Relaxed structures: P6/mmm YSi2(10-10) on R32 Ni3S2(10-11)

5 cells of YSi2(10-10) on 5 of Ni3S2(10-11), with [1-21-6] along [2-31-1]; the film is strained by +0.7% and −0.7% in the plane and +0.5% along its normal. The learned potential PET-MAD placed the film on the substrate, for up to three pairs of terminations. DFT then relaxed up to 6 Å on each side of the interface, with the rest of the substrate held and the rest of the film rigid, and the same atoms of each slab alone.

The interface (45 Ni, 30 S, 40 Si and 20 Y atoms), relaxed in r2SCAN+rVV10:
135
Lattice="-8.0037 4.0212 0 -4.0993 -8.0423 0 0 0 38.4" pbc="T T F"
S -11.088 -2.97 6.937
S -7.066 -2.97 6.937
S -3.045 -2.97 6.937
S -7.028 1.051 6.937
S -3.006 1.051 6.937
Ni -9.087 -3.802 7.07
Ni -5.066 -3.802 7.07
Ni -9.048 0.219 7.07
Ni -5.027 0.219 7.07
Ni -1.005 0.219 7.07
Ni -7.023 -4.97 7.929
Ni -3.001 -4.97 7.929
Ni -6.984 -0.949 7.929
Ni -2.962 -0.949 7.929
Ni -6.945 3.072 7.929
Ni -3.978 -6.933 9.027
S -9.02 -4.945 8.96
S -4.999 -4.945 8.96
Ni -7.96 -2.912 9.027
Ni -3.939 -2.912 9.027
S -8.981 -0.923 8.96
S -4.96 -0.923 8.96
S -0.939 -0.924 8.96
Ni -7.921 1.109 9.027
Ni -3.9 1.109 9.027
Ni -9.048 -3.977 10.959
Ni -5.027 -3.977 10.959
S -11.036 -2.979 11.005
S -7.015 -2.98 11.005
S -2.994 -2.979 11.005
Ni -9.009 0.044 10.959
Ni -4.988 0.044 10.959
Ni -0.967 0.044 10.959
S -6.976 1.042 11.005
S -2.955 1.042 11.005
Ni -7.027 -5.009 11.983
Ni -3.005 -5.009 11.983
Ni -6.987 -0.988 11.983
Ni -2.966 -0.988 11.983
Ni -6.949 3.034 11.983
S -9.005 -0.977 12.949
Ni -4.08 -7.024 13.009
S -9.063 -4.982 12.957
S -5.022 -4.995 12.955
Ni -8.037 -2.984 13.018
Ni -4.031 -2.975 13.003
S -4.991 -0.963 13.015
S -0.966 -1.001 12.972
Ni -7.964 1.042 13.014
Ni -3.993 1.05 12.967
S -2.946 1.088 14.818
Ni -9.028 -0.008 14.925
Ni -9.118 -4.013 15.004
Ni -5.093 -4.049 14.997
S -11.126 -3.105 14.976
S -3.071 -3.102 14.986
S -7.079 -3.046 15.003
Ni -1.097 -0.012 15.019
S -6.967 0.939 15.036
Ni -4.917 0.029 15.094
Ni -3.022 -5.155 15.937
Ni -7.139 -4.998 16.126
Ni -3.091 -1.258 16.096
Ni -7.018 -1.139 16.101
Ni -7.116 3.046 16.107
S -5.01 -5.163 16.91
S -9.082 -0.961 16.908
S -9.249 -4.895 16.975
S -1.124 -1.305 16.999
Ni -7.99 0.908 17.051
Ni -4.049 -3.25 17.188
S -4.104 0.319 17.212
Ni -8.257 -3.015 17.542
Si -5.372 -1.466 17.569
Ni -3.803 -6.834 17.753
Ni -6.397 -6.493 17.931
Si -7.435 -4.747 18.831
Si -9.975 -1.954 18.776
Si -6.68 0.559 18.815
Si -1.104 -0.089 18.948
Si -4.324 -2.64 19.332
Y -10.342 -4.644 19.838
Y -9.477 0.883 19.766
Y -3.983 0.36 19.983
Y -4.752 -5.375 20.065
Y -7.107 -2.134 20.144
Si -10.028 -1.865 21.117
Si -6.794 0.673 21.103
Si -7.526 -4.904 21.16
Si -1.492 -0.552 21.263
Si -3.593 -2.056 21.531
Si -3.711 -7.18 22.177
Si -5.756 -3.616 22.216
Si -8.421 -0.565 22.229
Si -5.118 1.878 22.223
Y -6.413 -6.597 23.433
Y -3.161 -4.258 23.464
Y -8.794 -3.402 23.452
Y -5.564 -0.937 23.464
Y -7.936 2.211 23.466
Si -3.601 -7.022 24.53
Si -5.983 -3.805 24.53
Si -2.742 -1.392 24.53
Si -8.364 -0.588 24.53
Si -5.124 1.825 24.53
Si -7.602 -5.013 25.72
Si -4.362 -2.6 25.72
Si -9.984 -1.796 25.72
Si -1.121 -0.187 25.72
Si -6.743 0.617 25.72
Y -4.793 -5.416 26.831
Y -10.415 -4.612 26.831
Y -1.552 -3.003 26.831
Y -7.174 -2.199 26.831
Y -3.934 0.213 26.831
Si -7.602 -5.016 28.033
Si -4.361 -2.603 28.033
Si -9.983 -1.799 28.033
Si -1.121 -0.19 28.033
Si -6.743 0.614 28.033
Si -3.602 -7.019 29.244
Si -5.983 -3.802 29.244
Si -2.743 -1.389 29.244
Si -8.365 -0.585 29.244
Si -5.124 1.828 29.244
Y -6.409 -6.622 30.432
Y -3.168 -4.21 30.432
Y -8.79 -3.405 30.432
Y -5.55 -0.993 30.432
Y -7.931 2.224 30.432
Si -3.599 -7.029 31.52
Si -5.981 -3.812 31.52
Si -2.74 -1.4 31.52
Si -8.363 -0.595 31.52
Si -5.122 1.817 31.52

The strained slab of P6/mmm YSi2(10-10) alone (40 Si and 20 Y atoms), relaxed in r2SCAN+rVV10:
60
Lattice="-8.0037 4.0212 0 -4.0993 -8.0423 0 0 0 25.92" pbc="T T F"
Si -7.619 -5.048 6.598
Si -4.378 -2.636 6.598
Si -10.001 -1.832 6.598
Si -1.138 -0.223 6.598
Si -6.76 0.581 6.599
Y -4.809 -5.45 7.712
Y -10.431 -4.646 7.712
Y -1.568 -3.037 7.712
Y -7.19 -2.233 7.712
Y -3.95 0.18 7.712
Si -7.62 -5.046 8.857
Si -4.38 -2.633 8.857
Si -10.002 -1.829 8.857
Si -1.14 -0.221 8.857
Si -6.762 0.584 8.857
Si -3.616 -7.06 10.063
Si -5.998 -3.843 10.063
Si -2.757 -1.431 10.063
Si -8.38 -0.626 10.063
Si -5.139 1.786 10.063
Y -6.429 -6.658 11.261
Y -3.188 -4.245 11.261
Y -8.81 -3.441 11.261
Y -5.57 -1.028 11.261
Y -7.951 2.189 11.261
Si -3.619 -7.059 12.366
Si -6.001 -3.842 12.366
Si -2.76 -1.429 12.366
Si -8.382 -0.625 12.366
Si -5.142 1.788 12.366
Si -7.62 -5.05 13.556
Si -4.38 -2.637 13.556
Si -10.002 -1.833 13.556
Si -1.139 -0.224 13.556
Si -6.761 0.58 13.556
Y -4.81 -5.453 14.667
Y -10.432 -4.649 14.667
Y -1.57 -3.041 14.667
Y -7.192 -2.236 14.667
Y -3.951 0.176 14.667
Si -7.619 -5.053 15.869
Si -4.379 -2.64 15.869
Si -10.001 -1.836 15.869
Si -1.138 -0.227 15.869
Si -6.76 0.577 15.869
Si -3.619 -7.056 17.08
Si -6.001 -3.839 17.08
Si -2.76 -1.426 17.08
Si -8.383 -0.622 17.08
Si -5.142 1.791 17.08
Y -6.426 -6.66 18.268
Y -3.186 -4.247 18.268
Y -8.808 -3.443 18.268
Y -5.567 -1.03 18.268
Y -7.949 2.187 18.268
Si -3.617 -7.066 19.356
Si -5.999 -3.849 19.356
Si -2.758 -1.437 19.356
Si -8.38 -0.632 19.356
Si -5.14 1.78 19.356
